Relaxed structures from a DFT study of N on C's site at the Si core of the basal 30° Shockley partial in SiC (P63mc)

They can include metastable forms and reference structures, such as a clean host or a free molecule. Learned potentials proposed many of the starting structures, and made any amorphous part.

The defect in the dipole's cell (C447NSi448, charge +1), relaxed in r2SCAN:
896
Lattice="19.1785 -20.1684 -0.681 18.2296 20.1684 0.7312 0 0 12.3107" pbc="T T T"
Si 11.869 0.266 0.047
Si 20.815 -2.2 0.135
C 15.397 -0.33 0.088
C 17.269 -17.957 0.19
Si 20.835 -17.332 0.195
C 20.887 -15.441 0.248
C 20.897 -5.352 0.243
Si 19.103 -4.73 0.23
C 19.053 -2.834 0.16
C 24.441 -2.778 0.187
Si 15.491 -2.219 0.194
Si 26.213 -2.172 0.21
C 15.551 -15.435 0.285
Si 19.114 -14.808 0.259
C 19.14 -12.913 0.29
C 24.502 -12.925 0.314
Si 15.585 -12.288 0.324
Si 20.925 -12.29 0.291
C 15.592 -10.404 0.325
C 20.932 -10.397 0.303
Si 17.368 -9.772 0.302
Si 22.713 -9.763 0.324
C 17.361 -7.879 0.285
C 22.706 -7.859 0.318
Si 15.581 -7.261 0.299
Si 20.917 -7.245 0.284
C 15.562 -5.376 0.272
Si 13.781 -4.756 0.312
Si 24.475 -4.698 0.28
C 13.742 -2.863 0.276
Si 10.25 -2.318 0.337
C 13.805 -12.905 0.364
C 10.257 -10.392 0.427
C 26.288 -10.401 0.384
Si 12.036 -9.774 0.376
C 12.033 -7.893 0.356
Si 10.253 -7.285 0.418
Si 26.285 -7.216 0.392
C 10.249 -5.414 0.422
C 26.28 -5.295 0.359
Si 28.071 -9.769 0.451
C 28.066 -7.853 0.477
Si 8.479 -4.784 0.496
Si 29.897 -4.7 0.543
C 8.486 -2.906 0.535
C 31.672 -5.349 0.596
C 29.938 -2.799 0.602
Si 8.667 0.248 0.592
C 3.219 -2.844 0.665
Si 4.998 -2.221 0.65
Si 31.757 -2.194 0.688
C 5.073 -0.327 0.748
C 31.874 -0.298 0.832
Si 3.325 0.313 0.777
Si 35.421 0.322 0.836
Si 30.146 0.348 0.912
C 3.425 2.204 0.873
Si 7.05 2.788 0.938
C 8.848 2.116 0.99
C 30.199 2.242 1.023
Si 33.741 2.846 0.96
C 7.09 4.686 0.996
Si 5.303 5.338 0.964
Si 7.112 7.86 1.04
Si 28.482 2.971 1.145
Si 10.698 5.297 1.122
Si 32.019 5.375 1.069
C 10.69 7.213 1.124
C 28.487 4.821 1.16
Si 26.709 5.422 1.242
C 26.708 7.295 1.232
Si 12.473 7.853 1.206
Si 28.488 7.905 1.172
C 12.465 9.755 1.216
Si 24.926 10.4 1.228
C 24.929 12.28 1.223
Si 12.473 12.922 1.248
C 25.005 2.235 1.307
C 12.498 4.684 1.259
C 23.185 4.748 1.323
Si 16.077 5.35 1.328
Si 21.403 5.372 1.344
C 16.053 7.246 1.284
C 21.385 7.262 1.31
Si 17.828 7.877 1.305
Si 23.153 7.898 1.285
C 17.819 9.765 1.293
C 23.15 9.775 1.266
Si 14.249 10.39 1.262
Si 19.597 10.399 1.293
C 14.253 12.292 1.281
C 19.604 12.292 1.299
Si 17.828 12.915 1.308
Si 23.159 12.909 1.27
C 17.852 14.805 1.339
C 23.174 14.792 1.301
Si 16.082 15.438 1.338
Si 21.41 15.432 1.337
C 14.342 2.19 1.423
C 19.708 2.215 1.429
Si 12.524 2.786 1.355
Si 17.917 2.838 1.428
Si 23.219 2.864 1.372
C 17.867 4.726 1.359
C 16.131 17.334 1.399
Si 17.923 17.964 1.416
C 23.357 -0.3 1.519
Si 19.805 0.321 1.536
Si 25.067 0.359 1.462
C 18.001 19.859 1.494
C 18.061 -0.322 1.576
Si 14.452 0.299 1.601
C 19.93 -17.959 1.719
Si 18.167 -17.328 1.738
C 16.395 -2.846 1.733
C 21.732 -2.822 1.695
Si 18.149 -2.211 1.687
Si 23.497 -2.186 1.698
C 12.664 -0.351 1.695
C 18.215 -15.439 1.792
Si 16.447 -14.805 1.823
Si 21.792 -14.815 1.797
C 21.818 -12.915 1.828
Si 18.252 -12.29 1.834
C 18.259 -10.401 1.84
Si 20.038 -9.768 1.838
C 14.694 -7.881 1.847
C 20.03 -7.871 1.825
Si 18.246 -7.254 1.817
C 18.225 -5.365 1.781
C 23.583 -5.329 1.818
Si 16.44 -4.74 1.793
Si 21.779 -4.72 1.776
C 27.201 -2.707 1.814
Si 12.828 -2.234 1.808
C 16.47 -12.913 1.854
Si 12.924 -12.275 1.913
Si 23.606 -12.294 1.85
C 12.927 -10.399 1.906
C 23.61 -10.395 1.869
Si 14.702 -9.772 1.867
Si 25.393 -9.761 1.914
C 25.387 -7.846 1.92
Si 12.913 -7.266 1.883
Si 23.597 -7.232 1.861
C 12.894 -5.38 1.867
Si 11.113 -4.758 1.944
Si 27.192 -4.661 1.904
Si 9.364 -9.774 1.975
C 9.362 -7.899 1.962
Si 7.589 -7.275 2.022
Si 28.966 -7.226 2.034
C 7.598 -5.401 2.045
C 11.067 -2.832 1.951
C 28.974 -5.313 2.05
Si 5.838 -4.749 2.105
Si 7.665 -2.258 2.117
Si 29.059 -2.156 2.144
Si 32.583 -4.723 2.159
C 5.876 -2.856 2.163
C 32.631 -2.824 2.226
Si 2.348 -2.208 2.215
C 7.826 -0.366 2.195
Si 34.433 -2.201 2.265
C 2.419 -0.313 2.293
Si 0.667 0.319 2.315
Si 6.025 0.288 2.277
C 34.518 -0.306 2.363
Si 32.762 0.33 2.401
Si 27.627 0.542 2.357
C 6.125 2.176 2.445
Si 4.344 2.82 2.429
C 29.266 -0.288 2.45
C 32.843 2.219 2.494
C 4.394 4.714 2.487
Si 9.781 2.728 2.62
Si 31.095 2.863 2.566
C 9.792 4.647 2.626
C 31.124 4.749 2.613
Si 8.001 5.31 2.559
C 8.008 7.223 2.585
C 27.618 2.358 2.704
Si 29.37 5.417 2.694
C 29.375 7.292 2.702
Si 9.793 7.849 2.653
C 9.787 9.757 2.679
Si 11.57 10.392 2.745
Si 25.854 2.916 2.828
C 25.826 4.784 2.796
Si 13.396 5.33 2.8
Si 24.053 5.397 2.846
C 13.376 7.232 2.76
C 24.043 7.279 2.821
Si 15.155 7.866 2.811
Si 20.494 7.885 2.847
Si 25.817 7.904 2.777
C 15.144 9.759 2.807
C 20.487 9.77 2.83
C 25.815 9.776 2.759
Si 16.926 10.394 2.829
Si 22.262 10.403 2.81
C 11.569 12.302 2.772
C 16.932 12.291 2.842
C 22.268 12.29 2.811
Si 15.153 12.915 2.83
Si 20.496 12.915 2.839
C 11.608 2.136 2.897
C 22.36 2.228 2.93
C 15.192 4.714 2.868
C 20.529 4.735 2.894
Si 18.745 5.361 2.891
C 18.722 7.255 2.851
C 15.178 14.808 2.861
C 20.517 14.802 2.87
Si 18.75 15.436 2.887
C 18.794 17.33 2.945
C 26.043 -0.257 2.982
C 17.04 2.206 2.977
Si 15.239 2.824 2.951
Si 20.575 2.849 2.954
C 15.406 -0.334 3.133
C 20.705 -0.313 3.091
Si 17.15 0.311 3.09
Si 22.447 0.337 3.051
C 19.051 -2.834 3.24
Si 20.813 -2.201 3.215
C 17.268 -17.957 3.267
Si 20.836 -17.333 3.27
C 20.887 -15.442 3.326
Si 19.114 -14.809 3.336
C 15.563 -5.376 3.347
C 20.896 -5.353 3.322
Si 19.103 -4.73 3.309
C 13.743 -2.867 3.333
C 24.446 -2.789 3.264
Si 15.491 -2.223 3.259
Si 26.23 -2.128 3.29
Si 11.792 0.255 3.296
C 15.552 -15.435 3.361
C 13.805 -12.904 3.441
C 19.14 -12.913 3.368
C 24.499 -12.922 3.391
Si 15.585 -12.288 3.4
Si 20.925 -12.29 3.368
C 15.592 -10.404 3.4
C 20.932 -10.397 3.38
Si 17.369 -9.772 3.379
Si 22.713 -9.764 3.401
C 12.033 -7.893 3.434
C 17.362 -7.879 3.361
C 22.705 -7.86 3.395
Si 15.582 -7.261 3.376
Si 20.917 -7.246 3.363
C 26.282 -5.296 3.434
Si 13.782 -4.758 3.384
Si 24.477 -4.694 3.358
C 10.256 -10.391 3.505
C 26.288 -10.402 3.462
Si 12.036 -9.775 3.452
Si 28.071 -9.769 3.528
Si 10.252 -7.287 3.486
Si 26.286 -7.214 3.469
C 10.248 -5.416 3.492
C 28.067 -7.854 3.554
Si 8.476 -4.79 3.585
Si 29.895 -4.7 3.626
C 8.474 -2.917 3.646
Si 10.229 -2.316 3.598
C 31.671 -5.349 3.674
C 3.22 -2.844 3.737
C 29.933 -2.801 3.692
Si 5 -2.221 3.719
Si 31.751 -2.187 3.773
C 5.082 -0.326 3.792
Si 3.329 0.312 3.834
Si 8.594 0.263 3.841
C 31.857 -0.293 3.93
Si 35.423 0.322 3.914
C 3.427 2.203 3.948
Si 30.104 0.355 4.006
Si 7.036 2.803 4.023
Si 33.741 2.847 4.038
Si 5.3 5.343 4.043
C 8.813 2.139 4.086
C 30.204 2.24 4.108
C 7.082 4.697 4.075
Si 32.019 5.375 4.146
Si 7.111 7.86 4.118
C 10.219 -0.506 4.16
Si 28.476 2.926 4.23
C 28.484 4.798 4.243
Si 10.7 5.297 4.197
C 10.691 7.213 4.2
Si 28.486 7.906 4.25
C 12.504 4.689 4.33
Si 26.711 5.414 4.319
C 26.708 7.291 4.309
Si 12.474 7.852 4.283
C 12.465 9.754 4.293
C 23.15 9.776 4.343
Si 14.249 10.39 4.339
Si 24.926 10.401 4.305
C 24.929 12.281 4.3
Si 12.473 12.922 4.326
Si 23.159 12.91 4.345
C 24.999 2.258 4.39
Si 12.538 2.796 4.426
Si 23.223 2.868 4.449
C 17.866 4.724 4.437
C 23.182 4.752 4.4
Si 16.076 5.349 4.406
Si 21.403 5.374 4.421
C 16.053 7.245 4.362
C 21.384 7.264 4.388
Si 17.828 7.876 4.383
Si 23.153 7.898 4.362
C 17.818 9.765 4.37
Si 19.597 10.399 4.37
C 14.253 12.292 4.359
C 19.604 12.292 4.377
Si 17.828 12.915 4.386
C 17.853 14.805 4.417
C 23.174 14.792 4.374
Si 16.082 15.438 4.416
Si 21.41 15.432 4.412
Si 25.103 0.369 4.506
C 14.359 2.191 4.495
C 19.707 2.214 4.508
Si 17.915 2.836 4.506
C 16.132 17.334 4.476
Si 17.923 17.964 4.494
C 23.361 -0.292 4.59
Si 19.798 0.32 4.616
C 18.001 19.859 4.573
C 18.045 -0.321 4.656
Si 14.538 0.298 4.664
C 19.933 -17.96 4.797
Si 18.168 -17.33 4.816
C 16.384 -2.843 4.812
C 21.733 -2.821 4.771
Si 18.142 -2.21 4.765
Si 23.501 -2.178 4.766
C 12.849 -0.366 4.752
C 18.215 -15.44 4.87
Si 16.446 -14.805 4.901
Si 21.789 -14.811 4.875
C 16.469 -12.912 4.932
C 21.817 -12.913 4.906
Si 18.251 -12.29 4.912
Si 23.606 -12.294 4.929
C 18.259 -10.401 4.917
C 23.61 -10.395 4.947
Si 14.707 -9.777 4.944
Si 20.037 -9.769 4.916
C 14.705 -7.894 4.925
C 20.029 -7.871 4.903
Si 18.245 -7.253 4.895
Si 23.597 -7.233 4.938
C 12.928 -5.419 4.945
C 18.222 -5.364 4.859
C 23.582 -5.335 4.894
Si 16.435 -4.738 4.871
Si 21.782 -4.719 4.853
C 27.196 -2.731 4.896
Si 12.874 -2.261 4.882
Si 12.924 -12.274 4.99
C 12.928 -10.398 4.984
Si 25.394 -9.761 4.991
C 9.365 -7.892 5.04
C 25.388 -7.845 4.997
Si 12.93 -7.286 4.961
Si 11.154 -4.837 5.018
Si 27.19 -4.661 4.983
C 11.168 -3.008 5.021
Si 9.366 -9.771 5.053
Si 7.588 -7.277 5.101
Si 28.966 -7.227 5.112
C 7.59 -5.405 5.125
C 28.973 -5.32 5.129
Si 5.829 -4.755 5.183
Si 32.584 -4.724 5.236
C 5.843 -2.869 5.243
Si 7.602 -2.25 5.199
Si 29.024 -2.148 5.223
C 32.636 -2.828 5.302
Si 2.355 -2.208 5.293
Si 34.435 -2.201 5.341
C 7.615 -0.357 5.296
C 2.437 -0.313 5.369
C 34.526 -0.306 5.438
Si 0.675 0.318 5.392
Si 5.929 0.304 5.368
C 29.159 -0.262 5.514
Si 32.775 0.331 5.469
C 6.101 2.19 5.525
Si 4.333 2.832 5.509
C 32.848 2.22 5.572
Si 31.099 2.865 5.64
C 4.388 4.722 5.565
Si 8.003 5.311 5.636
Si 9.8 2.741 5.687
C 9.797 4.654 5.702
C 31.125 4.751 5.69
C 8.008 7.223 5.662
Si 9.793 7.848 5.73
C 27.59 2.369 5.779
Si 29.372 5.421 5.762
C 13.375 7.229 5.839
C 29.376 7.295 5.777
C 9.787 9.756 5.757
C 25.816 9.778 5.836
Si 11.57 10.392 5.823
C 11.569 12.301 5.849
C 10.245 -0.515 5.9
Si 25.839 2.93 5.9
C 15.191 4.713 5.949
C 25.821 4.795 5.878
Si 13.394 5.326 5.881
Si 24.05 5.402 5.923
C 18.722 7.255 5.928
C 24.042 7.283 5.899
Si 15.154 7.865 5.889
Si 20.494 7.885 5.924
Si 25.817 7.905 5.854
C 15.144 9.759 5.884
C 20.487 9.77 5.908
Si 16.926 10.394 5.907
Si 22.263 10.404 5.887
C 16.932 12.291 5.92
C 22.269 12.292 5.889
Si 15.154 12.914 5.908
Si 20.496 12.916 5.917
C 15.179 14.807 5.939
C 20.518 14.803 5.947
C 11.639 2.155 5.956
C 22.362 2.229 6.009
Si 15.236 2.823 6.032
Si 20.578 2.848 6.031
C 20.529 4.735 5.972
Si 18.746 5.361 5.968
Si 18.751 15.437 5.965
C 18.797 17.332 6.022
C 25.948 -0.287 6.051
Si 22.455 0.336 6.118
Si 27.59 0.553 6.144
C 17.038 2.206 6.059
C 15.398 -0.33 6.244
C 20.71 -0.312 6.169
Si 11.869 0.265 6.203
Si 17.147 0.311 6.188
C 17.268 -17.957 6.346
Si 20.835 -17.332 6.35
C 19.052 -2.834 6.315
C 24.431 -2.801 6.341
Si 15.491 -2.219 6.35
Si 20.815 -2.201 6.29
C 15.551 -15.435 6.44
C 20.887 -15.441 6.404
Si 19.113 -14.809 6.414
C 19.14 -12.913 6.446
Si 20.925 -12.29 6.447
C 17.362 -7.879 6.44
Si 20.917 -7.246 6.44
C 15.562 -5.376 6.428
C 20.897 -5.353 6.399
Si 19.103 -4.73 6.385
Si 24.472 -4.7 6.434
C 13.743 -2.863 6.432
Si 26.206 -2.142 6.353
C 13.804 -12.905 6.519
C 24.501 -12.925 6.469
Si 15.585 -12.288 6.48
C 15.592 -10.404 6.48
C 20.932 -10.397 6.458
C 26.288 -10.402 6.54
Si 12.036 -9.774 6.531
Si 17.368 -9.772 6.458
Si 22.713 -9.763 6.479
C 12.033 -7.893 6.512
C 22.706 -7.86 6.473
Si 15.581 -7.261 6.454
Si 26.285 -7.214 6.547
C 26.28 -5.298 6.514
Si 13.781 -4.756 6.467
Si 10.25 -2.318 6.493
C 10.257 -10.392 6.583
Si 28.071 -9.769 6.606
C 28.067 -7.854 6.632
Si 10.253 -7.285 6.573
C 10.249 -5.414 6.577
Si 8.479 -4.784 6.651
Si 29.897 -4.7 6.698
C 8.486 -2.906 6.691
Si 8.667 0.248 6.747
C 31.673 -5.35 6.751
C 3.219 -2.844 6.821
C 29.939 -2.801 6.757
Si 4.998 -2.221 6.805
Si 31.755 -2.192 6.844
C 5.073 -0.327 6.903
Si 3.325 0.313 6.932
C 31.879 -0.297 6.99
Si 35.421 0.321 6.992
C 3.425 2.203 7.028
Si 30.146 0.345 7.063
C 8.848 2.116 7.145
Si 7.05 2.788 7.093
Si 33.74 2.846 7.116
Si 5.303 5.339 7.119
C 30.202 2.242 7.18
C 7.09 4.686 7.151
Si 32.018 5.375 7.224
Si 7.112 7.86 7.196
Si 28.483 2.974 7.296
C 28.489 4.826 7.318
Si 10.698 5.297 7.278
C 10.691 7.213 7.279
Si 28.487 7.904 7.328
C 12.498 4.684 7.414
Si 26.71 5.421 7.395
C 16.053 7.246 7.439
C 26.707 7.296 7.387
Si 12.473 7.853 7.361
Si 23.153 7.898 7.44
C 12.465 9.754 7.371
C 17.819 9.765 7.448
C 23.15 9.776 7.421
Si 14.249 10.389 7.417
Si 19.597 10.4 7.448
Si 24.926 10.4 7.383
C 14.253 12.291 7.437
C 24.929 12.28 7.379
Si 12.474 12.922 7.403
Si 23.159 12.909 7.425
C 24.999 2.251 7.474
Si 12.524 2.786 7.51
Si 23.223 2.868 7.528
C 17.867 4.726 7.515
C 23.183 4.752 7.479
Si 16.077 5.35 7.484
Si 21.403 5.374 7.499
C 21.384 7.264 7.465
Si 17.828 7.877 7.46
C 19.604 12.292 7.455
Si 17.828 12.915 7.463
C 17.852 14.805 7.494
C 23.174 14.792 7.456
Si 16.082 15.438 7.493
Si 21.41 15.432 7.492
Si 25.073 0.357 7.596
C 14.342 2.19 7.578
C 19.709 2.215 7.585
Si 17.918 2.838 7.584
C 16.131 17.334 7.554
Si 17.923 17.964 7.572
C 18.001 19.859 7.65
C 18.064 -0.322 7.734
C 23.348 -0.299 7.688
Si 19.809 0.321 7.693
Si 18.15 -2.211 7.843
Si 23.498 -2.185 7.843
Si 14.453 0.299 7.757
C 19.93 -17.959 7.875
Si 18.167 -17.328 7.893
C 18.214 -15.439 7.948
C 18.226 -5.365 7.937
Si 16.44 -4.74 7.949
Si 21.78 -4.72 7.931
C 16.395 -2.846 7.889
C 21.73 -2.823 7.852
C 12.665 -0.351 7.85
Si 16.447 -14.805 7.978
Si 21.792 -14.815 7.952
C 16.47 -12.913 8.01
C 21.819 -12.915 7.983
Si 18.252 -12.29 7.989
Si 23.606 -12.294 8.006
C 18.259 -10.401 7.995
C 23.61 -10.394 8.024
Si 14.702 -9.771 8.022
Si 20.038 -9.768 7.994
C 14.694 -7.881 8.002
C 20.03 -7.871 7.981
Si 12.913 -7.266 8.039
Si 18.247 -7.253 7.972
Si 23.597 -7.232 8.017
C 12.894 -5.38 8.023
C 23.582 -5.334 7.975
C 27.206 -2.719 7.972
Si 12.828 -2.234 7.963
Si 12.924 -12.275 8.069
C 12.927 -10.399 8.062
Si 9.364 -9.774 8.13
Si 25.394 -9.761 8.069
C 9.362 -7.899 8.117
C 25.388 -7.845 8.076
Si 11.113 -4.758 8.099
Si 27.193 -4.657 8.057
C 11.068 -2.832 8.107
Si 7.589 -7.276 8.178
Si 28.967 -7.226 8.188
C 7.598 -5.401 8.2
C 28.975 -5.317 8.205
Si 5.838 -4.749 8.261
Si 32.582 -4.723 8.314
C 5.876 -2.856 8.319
Si 7.665 -2.258 8.273
Si 29.053 -2.16 8.296
C 32.63 -2.825 8.382
Si 2.348 -2.208 8.37
Si 34.432 -2.201 8.421
C 7.826 -0.366 8.351
C 2.418 -0.313 8.448
Si 6.025 0.288 8.432
C 34.518 -0.306 8.52
Si 0.667 0.319 8.47
Si 27.641 0.552 8.504
C 29.274 -0.293 8.607
Si 32.762 0.33 8.556
C 6.125 2.176 8.6
Si 4.344 2.82 8.585
C 4.394 4.714 8.642
C 32.844 2.218 8.651
Si 31.094 2.862 8.72
Si 8.001 5.31 8.714
C 8.008 7.223 8.74
Si 9.781 2.728 8.775
C 9.792 4.647 8.781
C 31.124 4.748 8.77
Si 29.371 5.418 8.85
Si 9.793 7.849 8.808
C 9.787 9.757 8.835
C 27.62 2.367 8.86
C 13.376 7.232 8.916
C 29.375 7.293 8.859
Si 25.817 7.905 8.932
C 25.815 9.776 8.914
Si 11.57 10.392 8.901
C 11.569 12.301 8.927
Si 25.857 2.922 8.977
C 15.192 4.714 9.023
C 25.827 4.789 8.955
Si 13.396 5.33 8.955
Si 18.745 5.362 9.046
Si 24.053 5.399 9
C 18.722 7.255 9.006
C 24.043 7.281 8.977
Si 15.155 7.866 8.966
Si 20.493 7.885 9.002
C 15.144 9.759 8.962
C 20.487 9.77 8.985
Si 16.926 10.394 8.984
Si 22.262 10.403 8.965
C 16.932 12.291 8.997
C 22.268 12.29 8.967
Si 15.153 12.915 8.985
Si 20.496 12.915 8.994
C 15.178 14.808 9.017
C 20.516 14.802 9.025
Si 18.75 15.436 9.043
C 11.608 2.136 9.052
C 17.04 2.206 9.132
C 22.36 2.229 9.088
Si 15.239 2.824 9.106
Si 20.575 2.849 9.109
C 20.529 4.735 9.05
C 18.794 17.33 9.1
C 26.066 -0.248 9.178
Si 17.15 0.311 9.246
Si 22.451 0.339 9.203
C 15.406 -0.334 9.288
C 20.709 -0.312 9.256
C 17.269 -17.957 9.423
Si 20.836 -17.333 9.426
C 19.052 -2.833 9.396
C 24.448 -2.788 9.417
Si 15.491 -2.223 9.415
Si 20.814 -2.201 9.369
Si 26.232 -2.125 9.432
C 15.552 -15.435 9.517
C 20.887 -15.442 9.481
Si 19.114 -14.809 9.492
C 19.141 -12.913 9.523
C 24.499 -12.922 9.547
Si 20.925 -12.29 9.524
C 20.932 -10.397 9.536
Si 17.369 -9.772 9.534
C 17.362 -7.879 9.516
Si 15.582 -7.261 9.532
Si 20.917 -7.245 9.518
C 15.563 -5.376 9.502
C 20.896 -5.353 9.478
Si 13.782 -4.758 9.54
Si 19.103 -4.73 9.465
Si 24.478 -4.693 9.509
C 13.743 -2.867 9.489
Si 11.792 0.255 9.451
C 13.806 -12.905 9.597
Si 15.585 -12.288 9.556
C 15.592 -10.404 9.555
C 26.288 -10.401 9.617
Si 12.037 -9.774 9.607
Si 22.713 -9.764 9.557
C 12.033 -7.893 9.589
C 22.706 -7.86 9.552
Si 10.253 -7.286 9.641
Si 26.286 -7.213 9.624
C 10.248 -5.416 9.647
C 26.283 -5.294 9.591
C 10.256 -10.39 9.661
Si 28.071 -9.769 9.683
C 28.067 -7.853 9.709
Si 8.476 -4.79 9.74
C 31.671 -5.35 9.829
Si 29.895 -4.701 9.779
C 8.474 -2.917 9.802
C 29.931 -2.802 9.848
Si 10.229 -2.316 9.753
C 3.22 -2.844 9.892
Si 5 -2.221 9.875
Si 31.75 -2.188 9.929
C 5.082 -0.326 9.947
Si 3.329 0.312 9.989
Si 8.594 0.263 9.997
C 31.853 -0.294 10.09
Si 35.423 0.322 10.07
C 3.427 2.203 10.103
Si 30.099 0.353 10.156
C 8.813 2.14 10.241
Si 7.036 2.803 10.178
Si 33.741 2.847 10.193
C 7.082 4.697 10.23
Si 5.3 5.344 10.198
C 10.219 -0.506 10.316
C 30.203 2.238 10.266
Si 32.02 5.375 10.301
Si 7.111 7.86 10.273
Si 28.477 2.925 10.381
C 28.484 4.797 10.403
Si 10.7 5.297 10.352
C 10.691 7.213 10.356
Si 12.473 7.852 10.439
Si 28.487 7.908 10.406
C 12.465 9.754 10.449
C 12.504 4.689 10.485
Si 26.713 5.417 10.473
C 16.053 7.245 10.517
C 21.385 7.264 10.543
C 26.709 7.293 10.465
Si 17.828 7.876 10.538
Si 23.153 7.898 10.517
C 17.818 9.765 10.526
C 23.15 9.776 10.499
Si 14.249 10.39 10.495
Si 19.597 10.399 10.526
Si 24.927 10.401 10.46
C 14.253 12.292 10.515
C 19.604 12.292 10.533
C 24.929 12.281 10.455
Si 12.473 12.922 10.48
Si 17.828 12.915 10.541
Si 23.159 12.91 10.501
C 23.174 14.792 10.529
Si 25.102 0.386 10.639
C 25.001 2.257 10.553
Si 12.537 2.797 10.581
Si 23.218 2.87 10.605
C 17.865 4.725 10.593
C 23.184 4.752 10.556
Si 16.076 5.349 10.562
Si 21.403 5.375 10.576
C 17.853 14.805 10.572
Si 16.082 15.438 10.571
Si 21.41 15.432 10.567
C 16.132 17.333 10.632
Si 17.923 17.964 10.649
C 14.359 2.191 10.651
C 19.705 2.215 10.664
Si 17.914 2.836 10.662
C 18.002 19.859 10.729
C 18.044 -0.32 10.813
C 23.385 -0.291 10.762
Si 14.537 0.298 10.819
Si 19.796 0.321 10.772
C 21.737 -2.818 10.928
Si 18.142 -2.209 10.921
Si 23.503 -2.18 10.913
C 12.849 -0.366 10.907
C 19.933 -17.96 10.952
Si 18.168 -17.329 10.971
C 18.215 -15.44 11.026
Si 21.789 -14.811 11.03
C 18.222 -5.364 11.014
Si 16.435 -4.738 11.027
Si 21.782 -4.718 11.008
C 16.384 -2.843 10.967
Si 12.873 -2.261 11.037
Si 16.447 -14.805 11.056
C 16.47 -12.912 11.087
C 21.817 -12.913 11.061
Si 12.925 -12.274 11.146
Si 18.252 -12.29 11.067
Si 23.606 -12.294 11.084
C 12.928 -10.397 11.139
C 18.259 -10.401 11.073
C 23.61 -10.394 11.103
Si 14.707 -9.777 11.1
Si 20.037 -9.768 11.072
Si 25.394 -9.761 11.147
C 14.705 -7.894 11.08
C 20.029 -7.871 11.058
Si 12.93 -7.286 11.116
Si 18.244 -7.253 11.05
Si 23.597 -7.231 11.094
C 12.928 -5.419 11.1
C 23.585 -5.328 11.052
Si 27.187 -4.661 11.139
C 27.189 -2.708 11.059
Si 9.366 -9.77 11.208
C 9.365 -7.891 11.196
C 25.388 -7.844 11.153
Si 11.153 -4.837 11.173
C 11.168 -3.008 11.176
Si 7.588 -7.277 11.257
Si 28.965 -7.226 11.266
C 7.59 -5.405 11.281
C 28.97 -5.315 11.284
Si 5.828 -4.755 11.339
Si 32.584 -4.725 11.391
C 5.843 -2.869 11.398
Si 7.602 -2.25 11.354
Si 2.355 -2.208 11.448
Si 29.027 -2.152 11.378
C 32.636 -2.828 11.457
Si 34.436 -2.201 11.497
C 7.615 -0.357 11.451
C 2.437 -0.313 11.524
Si 0.675 0.318 11.548
Si 5.929 0.304 11.524
C 34.525 -0.306 11.594
Si 32.775 0.332 11.623
C 29.132 -0.264 11.668
C 6.101 2.19 11.68
C 32.847 2.22 11.727
Si 4.333 2.832 11.665
C 4.388 4.722 11.721
Si 9.8 2.741 11.843
Si 31.099 2.865 11.794
C 31.126 4.75 11.846
Si 8.003 5.311 11.791
C 8.008 7.223 11.818
C 27.579 2.35 11.932
C 9.797 4.654 11.858
Si 29.373 5.421 11.918
C 29.376 7.294 11.933
Si 9.793 7.849 11.886
C 9.787 9.757 11.912
C 25.821 4.796 12.033
Si 13.393 5.326 12.036
C 13.375 7.23 11.995
Si 15.154 7.865 12.044
Si 25.817 7.906 12.009
C 15.144 9.759 12.04
C 25.816 9.778 11.991
Si 11.57 10.392 11.978
Si 22.263 10.404 12.043
C 11.568 12.303 12.005
C 22.269 12.292 12.044
C 10.245 -0.515 12.055
C 11.639 2.155 12.111
Si 25.837 2.938 12.057
C 15.191 4.713 12.104
C 20.53 4.735 12.127
Si 18.745 5.362 12.123
Si 24.049 5.403 12.079
C 18.723 7.255 12.084
C 24.042 7.283 12.054
Si 20.494 7.885 12.08
C 20.487 9.77 12.063
Si 16.926 10.394 12.062
C 16.932 12.291 12.075
Si 15.154 12.914 12.063
Si 20.496 12.916 12.072
C 15.179 14.807 12.094
C 20.518 14.803 12.103
Si 18.751 15.437 12.12
N 25.943 -0.272 12.208
C 17.037 2.206 12.214
C 22.36 2.228 12.163
Si 15.235 2.823 12.187
Si 20.574 2.849 12.186
C 18.798 17.331 12.178
C 20.711 -0.312 12.323
Si 17.145 0.312 12.343
Si 22.452 0.339 12.273
Si 27.585 0.55 12.316
